Relaxed structures: Fm-3m Pd(110) on Pnma YScO3(100)

4 cells of Pd(110) on 1 of YScO3(100), with [1-10] along [001]; the film is strained by +1.2% and −1.7% in the plane and +0.2% along its normal. The learned potential PET-MAD placed the film on the substrate, for up to three pairs of terminations. DFT then relaxed up to 6 Å on each side of the interface, with the rest of the substrate held and the rest of the film rigid, and the same atoms of each slab alone.

The strained slab of Fm-3m Pd(110) alone (Pd36), relaxed in r2SCAN+rVV10:
36
Lattice="5.4169 0 0 0 7.8883 0 0 0 24" pbc="T T F"
Pd 1.711 3.101 6.597
Pd 4.419 3.101 6.597
Pd 1.711 7.045 6.597
Pd 4.419 7.045 6.597
Pd 0.355 1.129 7.849
Pd 3.064 1.129 7.849
Pd 0.355 5.073 7.849
Pd 3.064 5.073 7.849
Pd 1.708 3.101 9.265
Pd 4.416 3.101 9.265
Pd 1.708 7.045 9.265
Pd 4.416 7.045 9.265
Pd 0.352 1.129 10.635
Pd 3.06 1.129 10.635
Pd 0.352 5.073 10.635
Pd 3.06 5.073 10.635
Pd 1.705 3.101 12.006
Pd 4.414 3.101 12.006
Pd 1.705 7.045 12.006
Pd 4.414 7.045 12.006
Pd 0.352 1.129 13.354
Pd 3.061 1.129 13.354
Pd 0.352 5.074 13.354
Pd 3.061 5.074 13.354
Pd 1.713 3.102 14.725
Pd 4.421 3.102 14.725
Pd 1.713 7.047 14.725
Pd 4.421 7.047 14.725
Pd 0.359 1.129 16.139
Pd 3.068 1.129 16.139
Pd 0.359 5.073 16.139
Pd 3.068 5.073 16.139
Pd 1.715 3.1 17.407
Pd 4.423 3.1 17.407
Pd 1.715 7.045 17.407
Pd 4.423 7.045 17.407
